Relaxed structures from a DFT study of an interstitial O2 molecule in amorphous In-Ga-Zn oxide (In:Ga:Zn = 2:1:3)

They can include metastable forms and reference structures, such as a clean host or a free molecule. Learned potentials proposed many of the starting structures, and made any amorphous part.

A periodic cell (Ga12In24O92Zn36, net moment 2 μB), relaxed in r2SCAN:
164
Lattice="12.759 0 0 0 12.759 0 0 0 12.759" pbc="T T T"
O 10.04 3.597 0.035
O 3.294 2.095 0.139
Zn 4.684 3.458 0.096
O 7.316 4.647 0.153
Zn 9.266 0.25 0.416
O 5.66 0.478 0.464
Zn 10.596 5.504 0.487
O 3.415 4.884 0.579
Ga 12.083 9.217 0.64
Zn 1.301 11.583 0.575
Zn 11.632 2.643 0.761
Ga 8.388 3.321 0.796
O 10.893 10.614 0.939
In 1.312 4.942 1.044
Zn 6.514 11.484 0.956
O 0.978 9.765 1.083
O 6.033 7.061 1.206
Zn 2.279 8.445 1.344
O 5.336 9.927 1.272
Zn 1.865 1.871 1.48
O 12.066 4.607 1.503
O 11.455 7.724 1.45
Zn 6.353 5.244 1.748
O 9.277 6.018 1.843
Zn 9.511 7.931 1.755
O 1.141 0.157 1.913
O 5.41 3.403 1.961
O 1.607 6.749 2.167
O 9.116 12.486 2.257
In 5.758 1.314 2.386
O 8.186 2.523 2.444
Zn 5.706 8.416 2.504
Zn 4.261 10.744 2.608
Ga 10.109 10.996 2.578
O 11.502 2.01 2.693
O 1.71 3.549 2.654
O 9.227 9.429 2.949
O 5.836 11.94 2.885
O 3.664 1.394 2.966
Zn 9.711 1.369 3.044
Zn 12.517 7.322 2.969
O 3.506 8.567 2.968
In 3.722 3.576 3.201
Zn 12.632 0.483 3.312
Ga 2.942 6.835 3.428
In 11.786 4.037 3.506
O 7.159 5.036 3.604
Ga 8.899 5.692 3.557
O 2.853 11.169 3.724
O 4.205 5.582 3.771
O 11.299 11.65 3.901
O 0.233 8.951 3.958
Ga 2.846 0.214 4.119
O 12.284 5.94 4.227
O 6.487 8.165 4.233
O 6.365 1.435 4.415
In 7.864 3.014 4.536
O 9.728 4.277 4.499
Zn 5.997 6.288 4.481
In 2.146 9.426 4.723
O 1.268 0.924 4.792
O 9.288 6.992 4.77
In 8.48 8.913 4.868
Ga 11.98 10.112 4.918
In 6.157 12.056 4.924
O 9.42 1.432 5.016
O 2.323 7.16 5.13
O 8.05 11.118 5.169
O 3.595 3.287 5.349
O 12.354 3.281 5.307
O 4.054 0.112 5.59
In 1.556 3.022 5.68
In 9.842 12.145 5.652
O 10.403 9.89 5.822
O 0.579 10.902 5.862
Zn 10.913 2.248 6.038
Zn 3.569 5.603 5.999
In 0.501 6.389 5.974
In 5.165 1.966 6.145
O 6.631 3.471 6.141
Zn 9.992 5.741 6.058
O 5.522 10.256 6.174
O 5.338 6.337 6.343
Zn 0.657 0.028 6.5
Zn 5.731 8.315 6.51
O 11.469 0.378 6.644
O 2.786 9.545 6.685
O 1.907 4.996 6.848
O 7.769 8.62 6.9
O 12.732 8.243 6.979
In 3.858 11.261 7.047
O 6.326 12.67 7.027
Zn 6.709 5.061 7.148
O 11.53 5.783 7.165
In 7.407 10.769 7.251
O 1.02 2.105 7.472
O 8.591 5.553 7.542
O 8.267 1.734 7.69
In 0.977 9.94 7.755
Zn 10.413 9.885 7.837
O 9.34 11.592 7.759
O 10.757 2.879 7.888
O 2.061 12.196 7.96
O 4.556 1.81 8.175
Ga 11.767 7.256 8.226
Zn 8.289 7.398 8.354
O 7.444 2.107 8.491
Zn 9.547 4.193 8.523
Ga 12.42 2.763 8.645
O 5.378 8.146 8.562
In 10.928 0.058 8.671
In 2.534 1.437 8.698
O 10.21 8.124 8.743
O 11.941 10.844 8.692
Zn 5.558 0.17 8.797
O 5.857 4.938 8.919
Zn 1.865 5.009 8.908
O 4.387 11.106 9.136
O 7.248 10.284 9.237
Ga 4.959 6.551 9.329
Zn 4.752 3.355 9.47
O 0.254 6.875 9.478
O 12.421 1.195 9.63
O 0.253 4.132 9.622
Ga 5.546 9.697 9.586
O 2.827 3.366 9.733
O 3.16 6.297 9.675
O 1.704 9.618 9.701
O 9.488 0.663 10.055
O 8.874 3.638 10.216
O 8.001 6.927 10.317
In 2.334 11.462 10.326
O 6.482 0.089 10.378
In 8.245 11.736 10.366
O 2.842 0.692 10.594
O 9.861 10.28 10.728
Zn 11.841 10.623 10.667
In 7.194 4.812 10.799
Zn 12.364 5.461 10.786
In 9.952 7.943 10.903
In 1.169 8.027 10.934
Ga 9.581 2.198 11.229
O 5.681 3.195 11.175
O 5.462 6.301 11.164
O 5.679 9.262 11.341
Zn 2.143 2.618 11.381
O 10.758 6.141 11.462
O 0.443 11.771 11.495
Zn 12.568 0.85 11.555
O 12.048 8.848 11.558
Zn 6.439 1.451 11.654
In 3.425 6.195 11.8
O 1.194 6.01 11.942
In 6.815 7.679 12.114
O 2.912 8.205 12.25
Zn 3.89 0.351 12.374
O 10.8 1.138 12.352
O 8.163 1.795 12.443
Zn 4.194 9.716 12.435
O 3.136 11.327 12.364
O 8.034 11.582 12.541
O 0.614 2.436 12.56
Zn 9.322 10.195 12.63
O 8.756 8.347 12.693

A periodic cell (Ga12In24O92Zn36, net moment 2 μB), relaxed in HSE06:
164
Lattice="12.759 0 0 0 12.759 0 0 0 12.759" pbc="T T T"
O 10.054 3.595 0.03
O 3.301 2.074 0.124
Zn 4.67 3.455 0.11
O 7.324 4.627 0.155
Zn 9.265 0.246 0.423
O 5.654 0.477 0.481
O 3.402 4.891 0.524
Zn 10.602 5.497 0.492
Zn 1.291 11.575 0.562
Ga 12.071 9.223 0.654
Zn 11.644 2.645 0.754
Ga 8.413 3.321 0.798
In 1.325 4.962 1.043
O 10.875 10.607 0.953
Zn 6.506 11.488 0.972
O 0.971 9.758 1.074
O 6.066 7.059 1.193
Zn 2.273 8.439 1.334
O 5.324 9.934 1.273
Zn 1.869 1.87 1.464
O 12.087 4.611 1.508
O 11.451 7.74 1.472
Zn 6.379 5.238 1.746
Zn 9.505 7.93 1.752
O 1.125 0.16 1.887
O 9.285 6.015 1.855
O 5.386 3.392 1.983
O 1.615 6.752 2.171
O 9.127 12.495 2.264
In 5.686 1.294 2.399
O 8.244 2.571 2.459
Zn 5.729 8.414 2.481
O 1.742 3.558 2.613
Zn 4.254 10.722 2.637
Ga 10.094 10.996 2.589
O 11.514 2.023 2.691
O 5.812 11.934 2.911
O 3.634 1.384 2.981
Zn 12.522 7.326 2.979
O 3.501 8.574 2.963
O 9.207 9.432 2.951
Zn 9.725 1.376 3.053
In 3.715 3.573 3.229
Zn 12.648 0.497 3.305
Ga 2.938 6.856 3.436
In 11.785 4.043 3.503
O 7.157 5.043 3.608
Ga 8.898 5.687 3.562
O 2.84 11.168 3.747
O 4.171 5.584 3.81
O 11.284 11.646 3.91
O 0.226 8.962 3.968
Ga 2.849 0.207 4.152
O 12.308 5.93 4.227
O 6.492 8.168 4.222
O 6.357 1.435 4.396
In 7.862 3.008 4.522
O 9.732 4.283 4.504
Zn 5.991 6.295 4.482
In 2.122 9.441 4.731
O 1.27 0.912 4.807
O 9.276 6.993 4.769
In 8.478 8.912 4.867
Ga 11.967 10.118 4.923
In 6.171 12.06 4.933
O 9.42 1.433 5.019
O 2.306 7.19 5.13
O 8.055 11.123 5.169
O 3.581 3.225 5.343
O 12.375 3.262 5.279
O 4.069 0.097 5.603
In 1.556 3.018 5.703
In 9.841 12.152 5.652
O 10.395 9.882 5.817
O 0.558 10.896 5.88
Zn 10.918 2.257 6.04
Zn 3.556 5.679 5.999
In 0.495 6.399 5.974
In 5.172 1.954 6.14
O 6.635 3.453 6.125
Zn 9.984 5.74 6.061
O 5.531 10.265 6.186
O 5.35 6.341 6.349
Zn 0.644 0.023 6.507
Zn 5.757 8.32 6.525
O 11.456 0.383 6.655
O 2.77 9.561 6.679
O 1.912 5.008 6.823
O 7.783 8.633 6.901
O 12.744 8.245 6.99
In 3.858 11.248 7.046
O 6.349 12.675 7.018
Zn 6.707 5.036 7.149
O 11.535 5.816 7.152
In 7.417 10.778 7.245
O 1.033 2.114 7.49
O 8.589 5.547 7.546
O 8.293 1.737 7.675
O 9.345 11.592 7.735
In 0.974 9.938 7.758
Zn 10.412 9.883 7.83
O 10.774 2.924 7.874
O 2.068 12.2 7.953
O 4.571 1.799 8.165
Ga 11.775 7.266 8.232
Zn 8.308 7.389 8.353
O 7.471 2.093 8.457
Zn 9.544 4.197 8.548
Ga 12.419 2.767 8.65
O 5.39 8.139 8.572
In 10.912 0.046 8.669
In 2.561 1.427 8.677
O 11.934 10.846 8.693
Zn 5.57 0.148 8.793
O 10.216 8.122 8.756
O 5.873 4.929 8.929
Zn 1.889 4.98 8.891
O 4.392 11.099 9.118
O 7.239 10.319 9.225
Ga 4.98 6.541 9.332
Zn 4.762 3.341 9.477
O 0.247 6.911 9.496
O 12.371 1.204 9.623
O 0.256 4.15 9.601
Ga 5.553 9.698 9.577
O 2.835 3.341 9.717
O 3.184 6.269 9.656
O 1.688 9.63 9.702
O 9.476 0.643 10.055
O 8.861 3.626 10.23
O 8.002 6.914 10.328
In 2.308 11.467 10.322
O 6.477 0.093 10.389
In 8.227 11.735 10.389
O 2.829 0.68 10.568
O 9.842 10.273 10.728
Zn 11.825 10.616 10.664
In 7.187 4.799 10.814
Zn 12.387 5.479 10.785
In 9.947 7.929 10.909
In 1.149 8.054 10.951
Ga 9.574 2.182 11.23
O 5.682 3.192 11.187
O 5.462 6.3 11.165
O 5.688 9.253 11.328
Zn 2.151 2.594 11.371
Zn 12.551 0.851 11.543
O 10.77 6.148 11.466
O 0.43 11.772 11.484
O 12.038 8.856 11.576
Zn 6.449 1.452 11.67
In 3.413 6.21 11.768
O 1.195 6.039 11.95
In 6.817 7.674 12.099
O 2.908 8.209 12.236
O 10.789 1.139 12.345
O 3.13 11.32 12.334
Zn 3.896 0.335 12.352
Zn 4.203 9.716 12.42
O 8.17 1.795 12.456
O 0.614 2.425 12.538
Zn 9.316 10.185 12.626
O 8.031 11.576 12.553
O 8.752 8.338 12.684

A periodic cell (Ga12In24O92Zn36, charge -1, net moment 1 μB), relaxed in r2SCAN:
164
Lattice="12.759 0 0 0 12.759 0 0 0 12.759" pbc="T T T"
Zn 4.646 3.444 0.068
O 9.97 3.574 0.124
O 7.269 4.648 0.149
O 3.239 2.1 0.15
Zn 9.221 0.241 0.412
O 5.617 0.48 0.484
Zn 10.516 5.471 0.501
O 3.367 4.861 0.6
Ga 12.059 9.244 0.64
Zn 1.281 11.602 0.604
Zn 11.581 2.629 0.761
Ga 8.297 3.295 0.81
O 10.854 10.631 0.936
Zn 6.49 11.498 0.983
In 1.257 4.985 1.061
O 5.974 7.067 1.193
O 0.93 9.802 1.154
O 5.328 9.936 1.31
Zn 2.248 8.497 1.374
Zn 1.782 1.89 1.46
O 12.019 4.61 1.499
O 11.445 7.769 1.488
Zn 6.291 5.254 1.749
Zn 9.503 7.954 1.758
O 5.379 3.403 1.93
O 9.248 6.054 1.853
O 1.123 0.172 1.954
O 1.605 6.782 2.176
O 9.076 12.478 2.254
In 5.762 1.34 2.41
O 8.078 2.469 2.453
Zn 5.719 8.417 2.511
O 1.637 3.553 2.625
Zn 4.248 10.762 2.633
Ga 10.081 10.998 2.583
O 11.451 1.999 2.693
O 5.822 11.966 2.908
O 3.674 1.449 3.029
Zn 9.655 1.366 3.046
Zn 12.515 7.345 2.983
O 3.468 8.624 3.009
O 9.195 9.437 2.961
In 3.655 3.635 3.114
Zn 12.601 0.494 3.345
Ga 2.947 6.873 3.439
In 11.754 4.034 3.5
O 7.151 5.045 3.566
O 4.241 5.625 3.606
Ga 8.876 5.711 3.564
O 2.828 11.215 3.721
O 11.274 11.642 3.902
O 0.246 8.925 4.041
Ga 2.821 0.249 4.137
O 12.341 5.916 4.199
O 6.495 8.12 4.219
O 6.347 1.429 4.465
O 9.691 4.272 4.491
Zn 5.962 6.239 4.493
In 7.831 3.023 4.559
O 1.241 0.955 4.815
O 9.306 6.989 4.784
In 2.164 9.483 4.764
In 8.452 8.893 4.876
Ga 11.967 10.121 4.939
O 9.374 1.424 5.013
In 6.126 12.065 4.955
O 2.354 7.132 5.159
O 8.01 11.094 5.183
O 12.291 3.256 5.296
O 3.475 3.444 5.289
O 4.027 0.157 5.615
In 1.479 3.062 5.725
In 9.788 12.128 5.664
O 10.383 9.885 5.831
O 6.415 3.642 5.942
O 0.565 10.931 5.861
In 5.011 2.096 6.019
Zn 10.873 2.213 6.045
Zn 3.506 5.587 6.049
In 0.484 6.442 5.966
Zn 9.931 5.712 6.103
O 5.481 10.213 6.147
O 5.26 6.351 6.329
Zn 0.645 0.05 6.529
Zn 5.665 8.295 6.526
O 11.432 0.343 6.629
O 2.796 9.625 6.715
O 1.833 5.015 6.913
O 7.736 8.57 6.904
O 12.738 8.269 7.024
O 11.523 5.816 7.115
O 6.244 12.518 7.072
Zn 6.643 5.061 7.156
In 3.952 11.318 7.173
In 7.364 10.691 7.274
O 1.015 2.092 7.507
O 8.525 5.51 7.54
O 8.172 2.336 7.683
In 0.979 9.993 7.764
O 9.28 11.572 7.766
O 10.791 2.827 7.886
Zn 10.395 9.884 7.851
O 2.063 12.205 7.974
O 4.502 1.934 8.065
Ga 11.746 7.249 8.225
Zn 9.31 3.919 8.415
Zn 8.261 7.349 8.367
O 7.12 2.44 8.482
O 5.368 8.124 8.584
In 10.846 0.083 8.656
Zn 6.056 0.743 8.666
In 2.567 1.416 8.713
Ga 12.413 2.737 8.691
O 10.185 8.111 8.747
O 11.9 10.878 8.675
O 5.798 4.984 8.92
Zn 1.807 5.022 8.962
O 4.206 10.903 9.248
O 7.211 10.221 9.268
Zn 4.715 3.407 9.444
Ga 4.9 6.565 9.37
O 0.204 6.811 9.488
O 12.358 1.155 9.645
Ga 5.499 9.667 9.64
O 0.245 4.07 9.721
O 3.098 6.334 9.736
O 2.804 3.367 9.75
O 1.53 9.631 9.751
O 9.378 0.668 10.023
O 6.379 0.044 10.347
O 8.905 3.665 10.276
O 7.98 6.9 10.333
In 2.35 11.421 10.361
In 8.178 11.713 10.356
O 2.776 0.685 10.625
Zn 11.862 10.601 10.635
O 9.843 10.282 10.717
In 7.172 4.774 10.781
Zn 12.294 5.423 10.808
In 9.931 7.941 10.907
In 1.132 7.982 10.931
Ga 9.516 2.175 11.22
O 5.646 3.169 11.155
O 5.426 6.276 11.189
Zn 2.081 2.611 11.379
O 5.667 9.22 11.39
O 10.733 6.152 11.509
O 0.426 11.751 11.533
Zn 12.524 0.812 11.557
Zn 6.385 1.403 11.643
O 12.02 8.838 11.572
In 3.409 6.221 11.864
O 1.16 6.011 11.955
In 6.814 7.638 12.121
O 10.739 1.13 12.324
O 2.869 8.227 12.28
Zn 3.849 0.359 12.384
O 8.1 1.779 12.442
O 3.119 11.321 12.417
Zn 4.19 9.714 12.47
O 7.988 11.577 12.533
O 0.551 2.397 12.561
Zn 9.299 10.204 12.609
O 8.742 8.352 12.695

A periodic cell (Ga12In24O92Zn36, charge -1, net moment 1 μB), relaxed in HSE06:
164
Lattice="12.759 0 0 0 12.759 0 0 0 12.759" pbc="T T T"
O 3.256 2.084 0.131
Zn 4.636 3.454 0.086
O 9.996 3.575 0.13
O 7.281 4.621 0.151
Zn 9.229 0.235 0.416
O 5.615 0.483 0.493
O 3.365 4.887 0.548
Zn 10.536 5.468 0.51
Zn 1.267 11.591 0.577
Ga 12.042 9.246 0.658
Zn 11.601 2.628 0.757
Ga 8.334 3.29 0.808
O 10.835 10.623 0.953
Zn 6.479 11.501 0.995
In 1.28 4.992 1.057
O 0.928 9.787 1.121
O 6.02 7.064 1.192
O 5.308 9.944 1.305
Zn 1.804 1.88 1.445
Zn 2.241 8.477 1.354
O 12.052 4.616 1.511
O 11.435 7.776 1.505
Zn 6.337 5.246 1.742
Zn 9.491 7.948 1.755
O 1.097 0.172 1.911
O 9.255 6.045 1.866
O 5.351 3.403 1.962
O 1.601 6.778 2.177
O 9.085 12.489 2.258
In 5.695 1.324 2.409
O 8.121 2.51 2.461
Zn 5.73 8.421 2.488
O 1.682 3.556 2.589
Ga 10.06 10.997 2.595
O 11.46 2.011 2.692
Zn 4.236 10.741 2.658
O 5.795 11.957 2.929
O 3.642 1.418 3.031
Zn 12.509 7.344 2.995
O 3.464 8.616 2.987
O 9.175 9.436 2.96
Zn 9.667 1.374 3.053
In 3.657 3.609 3.169
Zn 12.62 0.509 3.33
Ga 2.92 6.891 3.449
In 11.752 4.042 3.498
O 7.138 5.063 3.578
Ga 8.87 5.705 3.57
O 4.157 5.607 3.748
O 2.818 11.202 3.754
O 11.249 11.645 3.913
O 0.22 8.957 4.019
Ga 2.835 0.231 4.18
O 12.341 5.913 4.21
O 6.481 8.15 4.218
O 6.329 1.439 4.425
In 7.826 3.017 4.54
O 9.691 4.276 4.491
Zn 5.959 6.273 4.493
O 1.248 0.93 4.827
O 9.276 6.991 4.786
In 2.117 9.483 4.766
In 8.448 8.9 4.877
Ga 11.943 10.131 4.937
O 9.369 1.428 5.016
In 6.147 12.076 4.956
O 2.306 7.193 5.152
O 8.018 11.094 5.168
O 12.321 3.229 5.26
O 3.483 3.34 5.305
O 4.053 0.127 5.641
In 1.488 3.044 5.74
In 9.78 12.142 5.665
O 10.37 9.876 5.826
O 0.534 10.918 5.882
In 5.055 2.058 6.044
Zn 10.874 2.228 6.042
O 6.45 3.6 5.96
Zn 3.517 5.627 5.992
In 0.479 6.438 5.971
Zn 9.927 5.72 6.102
O 5.49 10.253 6.207
O 5.282 6.358 6.339
Zn 0.622 0.04 6.533
O 11.414 0.355 6.644
Zn 5.696 8.31 6.555
O 2.76 9.621 6.705
O 1.856 5.018 6.859
O 7.747 8.601 6.909
O 12.733 8.263 7.024
O 6.38 12.613 7.008
O 11.526 5.839 7.109
Zn 6.65 5.043 7.154
In 3.901 11.287 7.165
In 7.377 10.728 7.266
O 1.026 2.098 7.521
O 8.529 5.521 7.542
O 9.294 11.57 7.741
O 8.172 2.355 7.765
Zn 10.389 9.877 7.84
In 0.956 9.973 7.769
O 10.809 2.905 7.852
O 2.055 12.209 7.966
O 4.52 1.902 8.072
Ga 11.746 7.255 8.23
Zn 9.319 3.941 8.445
Zn 8.277 7.349 8.364
O 7.132 2.414 8.545
O 5.377 8.123 8.597
In 10.832 0.061 8.658
Zn 6.071 0.698 8.66
In 2.586 1.409 8.693
Ga 12.407 2.75 8.68
O 11.888 10.872 8.681
O 10.187 8.107 8.762
Zn 1.848 4.985 8.926
O 5.826 4.973 8.932
O 7.188 10.273 9.249
O 4.198 10.905 9.228
Ga 4.928 6.552 9.366
Zn 4.74 3.386 9.451
O 0.196 6.857 9.504
O 12.294 1.181 9.635
Ga 5.497 9.678 9.627
O 2.822 3.342 9.731
O 0.258 4.097 9.677
O 3.129 6.294 9.698
O 1.528 9.634 9.745
O 9.373 0.636 10.031
O 8.912 3.663 10.303
O 7.979 6.89 10.345
In 2.332 11.422 10.347
O 6.372 0.046 10.366
In 8.159 11.708 10.389
O 2.756 0.675 10.598
Zn 11.833 10.6 10.64
O 9.817 10.273 10.721
In 7.175 4.762 10.795
Zn 12.323 5.44 10.797
In 9.924 7.92 10.915
In 1.1 8.015 10.954
Ga 9.518 2.154 11.214
O 5.65 3.174 11.174
O 5.423 6.281 11.189
Zn 2.098 2.591 11.366
O 5.675 9.223 11.374
Zn 12.517 0.822 11.54
O 10.752 6.157 11.514
O 0.412 11.757 11.509
O 12 8.848 11.59
Zn 6.4 1.413 11.654
In 3.389 6.228 11.812
O 1.16 6.036 11.959
In 6.807 7.64 12.105
O 10.736 1.131 12.317
O 2.866 8.225 12.256
Zn 3.858 0.346 12.353
O 8.117 1.776 12.449
O 3.114 11.318 12.38
O 0.56 2.397 12.538
Zn 4.192 9.714 12.451
Zn 9.291 10.188 12.611
O 7.987 11.568 12.551
O 8.733 8.339 12.688

A periodic cell (Ga12In24O92Zn36, charge -2), relaxed in r2SCAN:
164
Lattice="12.759 0 0 0 12.759 0 0 0 12.759" pbc="T T T"
Zn 4.564 3.395 0.058
O 3.156 2.083 0.189
O 7.25 4.631 0.191
Zn 9.172 0.276 0.426
O 5.59 0.457 0.486
O 3.365 4.875 0.504
O 9.948 3.62 0.575
Zn 10.535 5.502 0.617
Ga 12.104 9.201 0.608
Zn 1.269 11.61 0.642
Zn 11.573 2.648 0.796
O 5.696 6.978 0.81
Ga 8.237 3.244 0.862
O 10.9 10.614 0.888
Zn 6.502 11.514 1.024
In 1.31 5.069 1.083
O 0.909 9.83 1.239
O 5.35 9.942 1.296
Zn 1.726 1.906 1.507
O 11.468 7.78 1.529
Zn 2.22 8.537 1.539
O 12.085 4.66 1.567
Zn 6.151 5.225 1.729
Zn 9.517 8.036 1.742
O 9.182 6.184 1.843
O 5.33 3.36 1.908
O 1.158 0.16 2.016
Zn 5.829 8.318 2.234
O 9.157 12.482 2.247
O 1.673 6.79 2.306
In 5.769 1.329 2.429
O 7.954 2.322 2.455
O 1.675 3.579 2.615
Ga 10.192 11.018 2.55
O 11.473 1.969 2.743
Zn 4.346 10.669 2.763
Zn 12.543 7.316 3.009
O 9.292 9.488 2.968
O 5.872 11.952 2.952
Zn 9.659 1.385 3.07
O 3.708 1.456 3.115
O 3.5 8.646 3.128
In 3.666 3.637 3.174
O 4.394 5.658 3.329
Zn 12.649 0.513 3.415
In 11.773 4.025 3.517
O 7.164 5.012 3.466
Ga 8.87 5.737 3.533
Ga 3.051 6.851 3.547
O 2.906 11.213 3.808
O 6.691 8.07 3.861
O 11.354 11.63 3.906
O 0.325 8.875 4.101
Ga 2.866 0.247 4.206
O 12.349 5.907 4.243
O 9.68 4.262 4.425
Zn 6.03 6.28 4.392
O 6.322 1.458 4.5
In 7.807 3.049 4.527
O 9.296 6.969 4.804
In 8.471 8.89 4.83
In 2.223 9.473 4.828
O 1.289 0.957 4.887
Ga 12.034 10.104 4.937
O 9.355 1.401 5.042
In 6.19 12.129 5.014
O 8.039 11.064 5.178
O 12.298 3.219 5.313
O 3.463 3.518 5.343
O 2.479 7.019 5.274
In 9.821 12.081 5.641
O 4.08 0.172 5.696
O 10.44 9.853 5.801
In 1.474 3.109 5.854
O 6.427 3.691 5.919
O 0.613 10.896 5.908
In 0.538 6.404 5.986
In 5.011 2.167 6.052
Zn 10.876 2.18 6.053
Zn 9.925 5.676 6.103
O 5.389 6.497 6.15
O 5.508 10.27 6.202
Zn 3.604 5.564 6.447
Zn 0.676 0.032 6.572
O 11.451 0.302 6.619
Zn 5.638 8.35 6.596
O 2.854 9.613 6.778
O 7.743 8.578 6.878
O 1.759 4.995 7.058
O 11.53 5.769 7.092
O 0.042 8.207 7.074
O 6.464 12.603 7.094
Zn 6.512 5.108 7.198
In 3.952 11.361 7.223
In 7.399 10.688 7.304
O 8.511 5.465 7.505
O 0.976 2.076 7.591
O 9.338 11.479 7.749
Zn 10.463 9.803 7.801
In 1.024 9.928 7.812
O 10.684 2.763 7.896
O 2.067 12.221 8.013
O 4.56 1.926 8.093
O 4.56 5.152 8.202
Ga 11.789 7.155 8.24
Zn 8.342 7.303 8.288
O 7.481 2.695 8.46
Zn 9.186 3.835 8.453
Zn 6.375 1.041 8.584
O 5.198 8.151 8.556
In 10.878 12.728 8.641
Ga 12.317 2.711 8.742
O 10.248 8.07 8.725
O 11.946 10.809 8.677
In 2.611 1.449 8.752
O 6.68 3.878 8.861
Zn 1.712 5.034 9.142
Ga 4.577 6.612 9.289
O 7.161 10.156 9.297
O 4.181 10.941 9.289
Zn 4.675 3.522 9.411
O 0.219 6.681 9.511
Ga 5.422 9.655 9.627
O 12.267 1.112 9.673
O 2.746 3.382 9.805
O 1.542 9.579 9.819
O 9.342 0.578 9.924
O 0.136 3.982 9.855
O 6.447 0.119 10.229
O 2.944 6.538 10.153
O 8.101 6.918 10.248
O 9.155 3.678 10.418
In 2.307 11.422 10.382
In 8.142 11.66 10.353
Zn 11.918 10.515 10.632
O 2.715 0.687 10.657
O 9.857 10.264 10.702
O 5.576 6.091 10.85
In 7.266 4.586 10.854
Zn 12.2 5.384 10.925
In 9.989 7.941 10.902
In 1.281 7.815 10.954
Ga 9.491 2.021 11.1
O 5.566 3.129 11.191
O 5.502 9.035 11.337
Zn 1.998 2.639 11.414
Zn 12.486 0.78 11.579
Zn 6.322 1.366 11.625
O 10.618 6.124 11.584
O 12.07 8.772 11.555
O 0.401 11.727 11.566
In 6.906 7.589 11.874
O 0.91 6.051 12.088
In 3.915 6.468 12.173
O 10.678 1.155 12.296
Zn 3.793 0.374 12.412
O 8.079 1.801 12.382
O 3.094 11.334 12.429
O 2.882 8.25 12.482
Zn 4.169 9.757 12.502
O 7.975 11.575 12.533
O 0.49 2.318 12.603
Zn 9.326 10.225 12.595
O 8.7 8.388 12.674
